Relaxed structures: P63/mmc Tb(0001) on Pm-3m ThTe(111)

9 cells of Tb(0001) on 4 of ThTe(111), with [2-1-10] along [10-1]; the film is strained by −0.1% and −0.1% in the plane and +0.1% along its normal. The learned potential PET-MAD placed the film on the substrate, for up to three pairs of terminations. DFT then relaxed up to 6 Å on each side of the interface, with the rest of the substrate held and the rest of the film rigid, and the same atoms of each slab alone.

The interface (Tb45Te24Th24), relaxed in r2SCAN+rVV10:
93
Lattice="10.895 0 0 -5.4475 9.4354 0 0 0 40.32" pbc="T T F"
Te -0.009 3.151 7.271
Te 5.439 3.151 7.271
Te -2.733 7.869 7.271
Te 2.715 7.869 7.271
Th 2.714 1.574 8.396
Th 8.161 1.574 8.396
Th -0.01 6.291 8.396
Th 5.437 6.291 8.396
Te 5.44 0.002 9.529
Te 10.888 0.002 9.529
Te 2.717 4.72 9.529
Te 8.164 4.72 9.529
Th -0.008 3.145 10.542
Th 5.439 3.145 10.542
Th -2.732 7.863 10.542
Th 2.716 7.863 10.542
Te 2.722 1.574 11.651
Te 8.169 1.574 11.651
Te -0.002 6.292 11.651
Te 5.445 6.292 11.651
Th 0 0 12.768
Th 5.448 0 12.768
Th -2.724 4.718 12.768
Th 2.724 4.718 12.768
Te 0 3.145 13.88
Te 5.447 3.145 13.88
Te -2.724 7.863 13.88
Te 2.724 7.863 13.88
Th 2.74 1.567 15.026
Th 8.166 1.567 15.026
Th 0.005 6.297 15.024
Th 5.451 6.29 15.011
Te 0.009 9.43 16.019
Te 2.762 4.736 16.081
Te 8.146 4.735 16.077
Te 5.452 9.396 16.068
Th 0.007 3.137 17.114
Th 5.447 3.161 17.319
Th -2.731 7.865 17.318
Th 2.73 7.861 17.329
Te 2.755 1.567 18.287
Te 8.135 1.562 18.289
Te -0.001 6.34 18.284
Te 5.455 6.293 18.923
Th 5.438 0.017 19.215
Th -0.001 0.236 19.309
Th -2.486 4.612 19.334
Th 2.498 4.623 19.344
Tb 3.309 1.348 21.443
Tb 7.62 1.311 21.442
Tb 0.05 6.974 21.435
Tb 5.479 4.218 21.503
Tb -3.55 7.428 21.459
Tb 3.62 7.424 21.5
Tb 0.025 1.276 22.215
Tb -1.829 4.309 22.352
Tb 1.915 4.328 22.388
Tb 5.464 2.217 24.443
Tb -1.784 8.478 24.41
Tb 1.835 8.476 24.43
Tb 5.479 8.447 24.581
Tb 1.894 2.149 24.738
Tb 9.043 2.158 24.732
Tb 3.751 5.402 24.698
Tb 7.211 5.398 24.667
Tb 0.019 5.426 24.76
Tb 0.036 1.162 27.414
Tb 3.667 1.162 27.414
Tb 7.299 1.162 27.414
Tb -1.78 4.307 27.414
Tb 1.851 4.307 27.414
Tb 5.483 4.307 27.414
Tb -3.596 7.452 27.414
Tb 0.036 7.452 27.414
Tb 3.667 7.452 27.414
Tb 1.852 2.207 30.275
Tb 5.483 2.207 30.275
Tb 9.115 2.207 30.275
Tb 0.036 5.352 30.275
Tb 3.668 5.352 30.275
Tb 7.299 5.352 30.275
Tb -1.78 8.497 30.275
Tb 1.852 8.497 30.275
Tb 5.483 8.497 30.275
Tb 0.035 1.149 33.013
Tb 3.667 1.149 33.013
Tb 7.299 1.149 33.013
Tb -1.78 4.294 33.013
Tb 1.851 4.294 33.013
Tb 5.483 4.294 33.013
Tb -3.596 7.439 33.013
Tb 0.035 7.439 33.013
Tb 3.667 7.439 33.013

The strained slab of P63/mmc Tb(0001) alone (Tb45), relaxed in r2SCAN+rVV10:
45
Lattice="10.895 0 0 -5.4475 9.4354 0 0 0 25.6" pbc="T T F"
Tb 0.044 1.188 7.198
Tb 3.675 1.191 7.2
Tb 7.308 1.191 7.201
Tb -1.772 4.336 7.203
Tb 1.86 4.336 7.206
Tb 5.492 4.334 7.203
Tb -3.586 7.481 7.203
Tb 0.044 7.481 7.202
Tb 3.675 7.481 7.203
Tb 1.86 2.247 9.943
Tb 5.493 2.247 9.945
Tb 9.126 2.248 9.943
Tb 0.045 5.392 9.943
Tb 3.675 5.391 9.945
Tb 7.31 5.391 9.946
Tb -1.77 8.538 9.945
Tb 1.86 8.538 9.945
Tb 5.493 8.539 9.946
Tb 0.044 1.202 12.803
Tb 3.676 1.202 12.803
Tb 7.308 1.202 12.803
Tb -1.772 4.347 12.803
Tb 1.86 4.347 12.803
Tb 5.492 4.347 12.803
Tb -3.587 7.492 12.803
Tb 0.044 7.492 12.803
Tb 3.676 7.492 12.803
Tb 1.861 2.247 15.664
Tb 5.492 2.247 15.664
Tb 9.124 2.247 15.664
Tb 0.045 5.392 15.664
Tb 3.676 5.392 15.664
Tb 7.308 5.392 15.664
Tb -1.771 8.537 15.664
Tb 1.861 8.537 15.664
Tb 5.492 8.537 15.664
Tb 0.044 1.189 18.402
Tb 3.676 1.189 18.402
Tb 7.307 1.189 18.402
Tb -1.772 4.334 18.402
Tb 1.86 4.334 18.402
Tb 5.492 4.334 18.402
Tb -3.587 7.479 18.402
Tb 0.044 7.479 18.402
Tb 3.676 7.479 18.402

The interface (Tb45Te24Th24), relaxed in r2SCAN+rVV10:
93
Lattice="10.895 0 0 -5.4475 9.4354 0 0 0 38.4" pbc="T T F"
Th 5.442 -0.001 6.527
Th 10.889 -0.001 6.527
Th 2.718 4.717 6.527
Th 8.165 4.717 6.527
Te -0.006 3.145 7.125
Te 5.442 3.145 7.125
Te -2.729 7.862 7.125
Te 2.718 7.862 7.125
Th 2.718 1.577 8.456
Th 8.166 1.577 8.456
Th -0.005 6.295 8.456
Th 5.442 6.295 8.456
Te 5.443 0.003 9.596
Te 10.89 0.003 9.596
Te 2.719 4.72 9.596
Te 8.167 4.72 9.596
Th -0.006 3.144 10.59
Th 5.442 3.144 10.59
Th -2.729 7.862 10.59
Th 2.718 7.862 10.59
Te 2.724 1.573 11.736
Te 8.171 1.573 11.736
Te 0 6.29 11.736
Te 5.447 6.29 11.736
Th 0 0 12.848
Th 5.448 0 12.848
Th -2.724 4.718 12.848
Th 2.724 4.718 12.848
Te 0.002 3.145 13.924
Te 5.451 3.147 13.92
Te -2.723 7.859 13.922
Te 2.724 7.862 13.898
Th 2.727 1.57 15.034
Th 8.174 1.559 15.12
Th 0.013 6.294 15.122
Th 5.441 6.295 15.121
Te -2.72 4.718 16.036
Te 2.727 4.778 16.167
Te 0.056 9.403 16.162
Te 5.4 9.404 16.162
Th 0.069 3.105 17.254
Th 5.396 3.107 17.254
Th -2.715 7.929 17.267
Th 2.733 7.867 17.741
Te 2.734 1.571 18.184
Te 8.183 1.845 18.354
Te -0.215 6.145 18.363
Te 5.695 6.142 18.36
Tb 2.745 3.771 20.35
Tb 0.875 0.524 20.4
Tb 4.608 0.531 20.395
Tb -0.856 3.674 20.632
Tb 6.346 3.678 20.621
Tb -2.705 6.87 20.63
Tb 8.194 0.385 20.945
Tb 1.071 6.929 20.942
Tb 4.399 6.939 20.923
Tb 2.74 1.615 23.277
Tb -2.703 4.748 23.284
Tb -0.844 1.605 23.443
Tb 6.316 1.609 23.43
Tb 0.952 4.711 23.431
Tb 4.534 4.718 23.411
Tb -4.503 7.93 23.419
Tb -0.924 7.945 23.426
Tb 2.737 7.899 23.72
Tb 0.926 0.555 26.245
Tb 4.558 0.555 26.245
Tb 8.189 0.555 26.245
Tb -0.89 3.701 26.245
Tb 2.742 3.701 26.245
Tb 6.373 3.701 26.245
Tb -2.706 6.846 26.245
Tb 0.926 6.846 26.245
Tb 4.557 6.846 26.245
Tb -0.89 1.601 29.107
Tb 2.742 1.601 29.107
Tb 6.374 1.601 29.107
Tb -2.705 4.746 29.107
Tb 0.926 4.746 29.107
Tb 4.558 4.746 29.107
Tb -4.521 7.891 29.107
Tb -0.89 7.891 29.107
Tb 2.742 7.891 29.107
Tb 0.926 0.543 31.844
Tb 4.557 0.543 31.844
Tb 8.189 0.543 31.844
Tb -0.89 3.688 31.844
Tb 2.742 3.688 31.844
Tb 6.373 3.688 31.844
Tb -2.706 6.833 31.844
Tb 0.926 6.833 31.844
Tb 4.557 6.833 31.844
